Relaxed point defects in TiBa2O4 (I4/mmm)

Each is one defect in a periodic cell, named by the atoms that it adds and removes. Nearby atoms may have rearranged, and its site needn't be the most stable one. Unless it was free, the lattice is the bulk crystal's, which may come from another functional.

One Ti vacancy (Ba48O96Ti23, charge -4), relaxed in r2SCAN:
167
Lattice="12.0172 -8.0115 0 4.0057 -4.0057 -13.3476 10.0143 10.0143 6.6738" pbc="T T T"
Ba 14.157 -10.151 -11.455
Ba 5.874 -2.139 -11.452
O 12.019 -8.001 -11.369
Ba 10.011 -6.014 -11.421
Ba 14.026 -6.015 -11.415
O 16.032 -7.93 -11.346
O 8.094 -4.001 -11.344
O 9.996 -6.001 -8.688
O 14.026 -6.018 -8.687
O 18.022 -6.024 -8.66
O 10 -2.008 -8.661
O 14.002 -2.036 -8.671
O 17.991 -2.019 -8.663
O 9.998 1.984 -8.652
O 14.024 -10.016 -8.645
Ba 12.031 -8.027 -8.644
Ba 16.034 -8.028 -8.614
Ba 7.993 -3.999 -8.612
Ba 12.014 -4.001 -8.619
Ba 16.024 -4.008 -8.613
Ba 20.036 -4.007 -8.608
O 6.028 -1.994 -8.614
Ba 8.008 -0.005 -8.612
Ba 12.016 0.008 -8.611
O 14.037 -8.017 -6.709
O 8.012 -6.009 -6.674
Ti 10.009 -5.997 -6.698
O 12.008 -5.994 -6.732
Ti 14.037 -5.994 -6.692
O 16.019 -6.02 -6.689
Ti 18.045 -6.001 -6.672
O 9.998 -4.014 -6.693
O 14.015 -4.04 -6.694
O 18.006 -4.03 -6.674
O 21.99 -4.036 -6.675
Ti 2.003 -2.003 -6.674
O 8.011 -2.004 -6.65
Ti 10.023 -1.986 -6.671
O 11.996 -2.031 -6.676
Ti 14.033 -1.991 -6.677
O 15.991 -2.031 -6.674
Ti 18.036 -1.988 -6.672
O 19.94 -2.016 -6.671
Ti 22.046 -1.999 -6.673
O 23.837 -2.01 -6.674
O 14.006 -0.09 -6.672
O 6.01 -0.005 -6.651
O 10.005 -0.029 -6.671
O 18.011 -0.023 -6.672
O 21.996 0.017 -6.674
O 7.986 1.989 -6.67
Ti 10.058 2.044 -6.672
O 11.988 1.959 -6.672
Ti 14.03 2.016 -6.673
O 16.037 1.964 -6.673
Ti 18.004 2.04 -6.673
O 14.013 3.808 -6.672
O 6.036 -4.005 -6.615
O 4.013 -1.984 -6.633
Ti 6.023 -1.996 -6.646
Ba 12.01 -8.008 -4.878
Ba 12.155 4.141 -4.777
Ba 15.891 4.141 -4.782
O 10.008 -6.004 -4.731
O 14.022 -6.006 -4.726
O 18.011 -6.012 -4.684
Ba 8.033 -4.021 -4.717
Ba 12.018 -4.024 -4.742
Ba 16.008 -4.018 -4.73
Ba 20.032 -4.004 -4.737
O 6.021 -1.992 -4.659
O 10.015 -2.022 -4.684
O 14.002 -2.049 -4.684
O 17.985 -2.021 -4.681
O 21.95 -2.007 -4.674
Ba 3.991 0.006 -4.728
Ba 8.023 0.011 -4.735
Ba 12.02 0.005 -4.732
Ba 16.018 0.006 -4.739
Ba 20.028 0.006 -4.746
O 14.015 1.922 -4.666
O 10 1.989 -4.693
O 18.022 1.993 -4.696
O 14.026 6.007 -4.234
O 12.012 -8.011 -2.44
O 8.015 -3.996 -1.978
O 16.038 -3.993 -1.98
O 12.022 -3.925 -2.007
O 4.087 0.004 -2
O 8.053 0.018 -1.993
O 12.035 0.046 -1.989
O 16.023 0.018 -1.99
O 20.016 -0.011 -2.015
Ba 18.004 2.017 -1.957
O 8.026 4.009 -1.99
Ba 10.147 -6.144 -1.892
Ba 13.882 -6.144 -1.897
Ba 6.01 -2.009 -1.928
Ba 10.019 -2.009 -1.935
Ba 14.017 -2.008 -1.941
Ba 18.014 -2.014 -1.939
Ba 22.047 -2.01 -1.946
Ba 6.006 2.001 -1.936
Ba 10.029 2.015 -1.944
Ba 14.02 2.021 -1.932
O 12.015 4.003 -1.948
O 16.029 4.001 -1.943
Ba 14.028 6.005 -1.795
O 20.002 2.002 -0.058
O 12.024 -5.811 -0.002
O 6.009 -4.006 0
Ti 8.034 -4.044 -0.001
O 10 -3.967 0
Ti 12.007 -4.02 0
O 14.05 -3.962 -0.002
Ti 15.98 -4.048 -0.002
O 4.041 -2.02 0.001
O 8.027 -1.981 -0.002
O 16.032 -1.974 -0.003
O 20.028 -1.998 -0.023
O 12.031 -1.913 -0.002
O 2.201 0.007 0
Ti 3.991 -0.004 0
O 6.097 0.013 -0.002
Ti 8.001 -0.016 -0.001
O 10.047 0.028 0.001
Ti 12.004 -0.013 0.004
O 14.041 0.028 0.003
Ti 16.015 -0.017 -0.002
O 18.027 0.001 -0.023
Ti 20.015 -0.007 -0.027
O 22.024 -0.019 -0.041
O 4.048 2.032 0.001
O 8.032 2.027 0
O 12.023 2.036 0.02
O 16.039 2.01 0.019
O 6.034 4.02 -0.004
Ti 7.992 3.997 -0.002
O 10.019 4.017 0.015
Ti 12 3.991 0.018
Ti 16.028 3.994 0.025
O 12 6.014 0.036
O 14.029 3.991 0.058
Ba 14.022 -2.011 1.937
Ba 18.029 -1.998 1.938
O 20.01 -0.01 1.941
Ba 6.001 2.004 1.934
Ba 10.014 2.005 1.939
Ba 14.023 1.998 1.946
Ba 18.045 1.996 1.938
Ba 10.003 6.025 1.94
O 16.04 -3.987 1.978
O 8.047 0.016 1.99
O 12.036 0.033 1.998
O 16.038 0.005 1.988
O 8.015 4.021 1.987
O 12.011 4.015 2.013
O 16.042 3.997 2.014
Ba 14.007 6.023 1.97
O 12.013 8.012 1.972
O 17.944 1.998 4.67
Ba 12.012 4.011 4.741
Ba 16.027 4.01 4.748
O 10.005 5.927 4.672
O 14.019 5.997 4.696
Ba 20.164 0.136 4.779
Ba 11.881 8.147 4.782
